Relaxed structures from a DFT study of these cases:
- pseudomorphic V on Co(0001)
- V (Im-3m)

They can include metastable forms and reference structures, such as a clean host or a free molecule. Learned potentials proposed many of the starting structures, and made any amorphous part.

Whole layers (Co8V, net moment 13.8 μB), relaxed in r2SCAN+rVV10 with the first 2 atoms held:
9
Lattice="2.4639 0 0 1.232 2.1338 0 0 0 36" pbc="T T F"
Co 0 0 2
Co 2.464 1.423 4.003
Co 2.46 0.003 6.062
Co 2.459 1.425 8.022
Co 2.455 0.005 10.088
Co 2.455 1.427 12.047
Co 2.453 0.006 14.114
Co 2.453 1.429 16.073
V 2.453 0.006 18.273

Whole layers (Co8V, net moment 13.6 μB), relaxed in r2SCAN+rVV10 with the first 2 atoms held:
9
Lattice="2.4639 0 0 1.232 2.1338 0 0 0 36" pbc="T T F"
Co 0 0 2
Co 2.464 1.423 4.003
Co 2.464 0.001 6.062
Co 2.464 1.424 8.023
Co 2.464 0.002 10.089
Co 2.464 1.425 12.047
Co 2.464 0.002 14.121
Co 2.464 1.424 16.097
V 1.232 0.712 18.277

Whole layers (Co8V, net moment 12.3 μB), relaxed in PBEsol with the first 2 atoms held:
9
Lattice="2.4567 0 0 1.2284 2.1276 0 0 0 35.8949" pbc="T T F"
Co 0 0 1.994
Co 2.457 1.418 3.992
Co 1.228 2.127 5.993
Co 2.457 1.418 7.968
Co 1.228 2.127 9.953
Co 2.457 1.417 11.941
Co 1.228 2.126 13.92
Co 2.457 1.417 15.895
V 1.228 0.707 17.984

Whole layers (Co8V, net moment 12.4 μB), relaxed in rev-vdW-DF2 with the first 2 atoms held:
9
Lattice="2.4786 0 0 1.2393 2.1465 0 0 0 36.2149" pbc="T T F"
Co 0 0 2.012
Co 2.479 1.431 4.027
Co 2.479 0.002 6.046
Co 2.479 1.435 8.039
Co 2.479 0.005 10.041
Co 2.479 1.438 12.045
Co 2.479 0.009 14.042
Co 2.479 1.442 16.032
V 1.239 0.728 18.137

Whole layers (Co8V, net moment 12.9 μB), relaxed in RPBE with the first 2 atoms held:
9
Lattice="2.5156 0 0 1.2578 2.1786 0 0 0 36.7553" pbc="T T F"
Co 0 0 2.042
Co 2.516 1.452 4.087
Co 0 0 6.147
Co 2.516 1.452 8.172
Co 0 0 10.217
Co 2.516 1.452 12.248
Co 0 0 14.291
Co 2.516 1.452 16.31
V 1.258 0.726 18.461

Whole layers (Co8V2, net moment 13.6 μB), relaxed in r2SCAN+rVV10 with the first 2 atoms held:
10
Lattice="2.4639 0 0 1.232 2.1338 0 0 0 36" pbc="T T F"
Co 0 0 2
Co 2.464 1.423 4.003
Co 0 0 6.061
Co 2.464 1.423 8.021
Co 1.232 2.133 10.084
Co 2.463 1.422 12.043
Co 1.23 2.131 14.115
Co 2.462 1.416 16.096
V 1.232 0.731 18.274
V 2.467 0.732 20.543

Whole layers (Co8V2, net moment 13.3 μB), relaxed in r2SCAN+rVV10 with the first 2 atoms held:
10
Lattice="2.4639 0 0 1.232 2.1338 0 0 0 36" pbc="T T F"
Co 0 0 2
Co 2.464 1.423 4.003
Co 1.232 2.133 6.062
Co 2.464 1.422 8.022
Co 1.232 2.133 10.087
Co 2.464 1.421 12.046
Co 1.232 2.133 14.119
Co 2.464 1.421 16.1
V 1.232 0.702 18.29
V 1.232 2.066 20.655

Whole layers (Co8V2, net moment 11.8 μB), relaxed in PBEsol with the first 2 atoms held:
10
Lattice="2.4567 0 0 1.2284 2.1276 0 0 0 35.8949" pbc="T T F"
Co 0 0 1.994
Co 2.457 1.418 3.992
Co 2.457 0.002 5.992
Co 2.457 1.422 7.969
Co 2.458 0.004 9.951
Co 2.458 1.425 11.943
Co 2.459 0.007 13.914
Co 2.459 1.421 15.9
V 1.231 0.698 17.972
V 2.46 0.72 20.235

Whole layers (Co8V2, net moment 12 μB), relaxed in rev-vdW-DF2 with the first 2 atoms held:
10
Lattice="2.4786 0 0 1.2393 2.1465 0 0 0 36.2149" pbc="T T F"
Co 0 0 2.012
Co 2.479 1.431 4.027
Co 0 0.001 6.046
Co 2.478 1.432 8.04
Co 2.478 0.001 10.039
Co 2.478 1.434 12.05
Co 2.478 0.002 14.038
Co 2.478 1.428 16.042
V 1.239 0.7 18.127
V 2.478 0.72 20.398

Whole layers (Co8V2, net moment 12.6 μB), relaxed in RPBE with the first 2 atoms held:
10
Lattice="2.5156 0 0 1.2578 2.1786 0 0 0 36.7553" pbc="T T F"
Co 0 0 2.042
Co 2.516 1.452 4.087
Co 2.516 0.001 6.146
Co 2.515 1.455 8.173
Co 2.515 0.003 10.214
Co 2.515 1.457 12.251
Co 2.515 0.005 14.286
Co 2.515 1.454 16.313
V 1.257 0.724 18.455
V 2.515 0.737 20.741

Whole layers (Co8V3, net moment 13.7 μB), relaxed in r2SCAN+rVV10 with the first 2 atoms held:
11
Lattice="2.4639 0 0 1.232 2.1338 0 0 0 36" pbc="T T F"
Co 0 0 2
Co 2.464 1.423 4.003
Co 2.46 0.001 6.061
Co 2.458 1.423 8.021
Co 2.455 0 10.084
Co 2.454 1.423 12.044
Co 2.452 0 14.116
Co 2.451 1.422 16.098
V 1.196 0.707 18.282
V 2.419 0.7 20.604
V 1.792 1.769 22.895

Whole layers (Co8V3, net moment 11.9 μB), relaxed in PBEsol with the first 2 atoms held:
11
Lattice="2.4567 0 0 1.2284 2.1276 0 0 0 35.8949" pbc="T T F"
Co 0 0 1.994
Co 2.457 1.418 3.992
Co 1.228 2.127 5.992
Co 2.456 1.418 7.969
Co 3.684 2.126 9.95
Co 2.455 1.418 11.942
Co 3.684 2.127 13.914
Co 2.455 1.417 15.897
V 1.21 0.698 17.978
V 2.43 0.709 20.296
V 1.808 1.772 22.581

Whole layers (Co8V3, net moment 12 μB), relaxed in rev-vdW-DF2 with the first 2 atoms held:
11
Lattice="2.4786 0 0 1.2393 2.1465 0 0 0 36.2149" pbc="T T F"
Co 0 0 2.012
Co 2.479 1.431 4.027
Co 1.239 2.146 6.046
Co 2.478 1.43 8.04
Co 1.238 2.144 10.039
Co 2.477 1.429 12.048
Co 3.716 2.144 14.038
Co 2.476 1.428 16.039
V 1.221 0.704 18.135
V 2.45 0.71 20.46
V 1.823 1.781 22.755

Whole layers (Co8V3, net moment 12.6 μB), relaxed in RPBE with the first 2 atoms held:
11
Lattice="2.5156 0 0 1.2578 2.1786 0 0 0 36.7553" pbc="T T F"
Co 0 0 2.042
Co 2.516 1.452 4.087
Co 1.259 2.175 6.146
Co 2.517 1.448 8.174
Co 1.26 2.171 10.216
Co 2.518 1.443 12.251
Co 1.261 2.167 14.288
Co 2.519 1.439 16.314
V 1.247 0.7 18.464
V 2.497 0.7 20.812
V 1.861 1.788 23.122

Whole layers (Co8V, net moment 13.6 μB), relaxed in r2SCAN+rVV10 with the first 2 atoms held:
9
Lattice="2.4639 0 0 1.232 2.1338 0 0 0 36" pbc="T T F"
Co 0 0 2
Co 2.464 1.423 4.003
Co 2.463 0 6.032
Co 2.466 1.421 8.031
Co 1.235 2.132 10.024
Co 2.48 1.413 12.064
Co 1.254 2.121 14.039
V 2.413 1.452 16.235
Co 1.904 0.323 18.375

Whole layers (Co8V, net moment 13.8 μB), relaxed in r2SCAN+rVV10 with the first 2 atoms held:
9
Lattice="2.4639 0 0 1.232 2.1338 0 0 0 36" pbc="T T F"
Co 0 0 2
Co 2.464 1.423 4.003
Co 2.464 0.003 6.032
Co 2.464 1.425 8.03
Co 2.464 0.005 10.024
Co 2.464 1.424 12.065
Co 2.464 0.01 14.058
V 1.232 0.715 16.227
Co 1.232 1.764 18.384

Whole layers (Co8V, net moment 10.4 μB), relaxed in PBEsol with the first 2 atoms held:
9
Lattice="2.4567 0 0 1.2284 2.1276 0 0 0 35.8949" pbc="T T F"
Co 0 0 1.994
Co 2.457 1.418 3.992
Co 1.228 2.127 5.998
Co 2.457 1.417 7.966
Co 1.229 2.126 9.963
Co 2.457 1.416 11.935
Co 1.229 2.125 13.913
V 1.229 0.707 16.009
Co 1.229 2.124 17.961

Whole layers (Co8V, net moment 10.5 μB), relaxed in rev-vdW-DF2 with the first 2 atoms held:
9
Lattice="2.4786 0 0 1.2393 2.1465 0 0 0 36.2149" pbc="T T F"
Co 0 0 2.012
Co 2.479 1.431 4.027
Co 1.239 2.144 6.053
Co 2.479 1.426 8.037
Co 1.239 2.14 10.053
Co 2.479 1.422 12.041
Co 1.239 2.137 14.038
V 1.239 0.703 16.147
Co 1.239 2.134 18.112

Whole layers (Co8V, net moment 11.1 μB), relaxed in RPBE with the first 2 atoms held:
9
Lattice="2.5156 0 0 1.2578 2.1786 0 0 0 36.7553" pbc="T T F"
Co 0 0 2.042
Co 2.516 1.452 4.087
Co 0 0 6.151
Co 2.516 1.452 8.171
Co 0 0 10.22
Co 2.516 1.452 12.249
Co 0 0 14.274
V 1.258 0.726 16.43
Co 1.258 2.178 18.414

Whole layers (Co8V, net moment 13.8 μB), relaxed in r2SCAN+rVV10 with the first 2 atoms held:
9
Lattice="2.4639 0 0 1.232 2.1338 0 0 0 36" pbc="T T F"
Co 0 0 2
Co 2.464 1.423 4.003
Co 1.235 2.132 6.03
Co 2.469 1.422 8.031
Co 1.238 2.132 10.024
Co 2.47 1.419 12.068
Co 1.243 2.127 14.061
V 1.254 0.714 16.23
Co 2.28 0.48 18.382

Whole layers (Co8V, net moment 13.8 μB), relaxed in r2SCAN+rVV10 with the first 2 atoms held:
9
Lattice="2.4639 0 0 1.232 2.1338 0 0 0 36" pbc="T T F"
Co 0 0 2
Co 2.464 1.423 4.003
Co 1.233 2.133 6.029
Co 2.464 1.421 8.031
Co 1.233 2.132 10.022
Co 2.464 1.425 12.066
Co 0.005 0 14.058
V 1.23 0.7 16.227
Co 3.177 2.064 18.38

Whole layers (Co8V, net moment 13.8 μB), relaxed in r2SCAN+rVV10 with the first 2 atoms held:
9
Lattice="2.4639 0 0 1.232 2.1338 0 0 0 36" pbc="T T F"
Co 0 0 2
Co 2.464 1.423 4.003
Co 3.695 2.133 6.03
Co 2.463 1.422 8.031
Co 3.695 2.133 10.022
Co 2.467 1.42 12.067
Co 1.231 2.128 14.059
V 1.224 0.716 16.228
Co 2.663 0.483 18.381
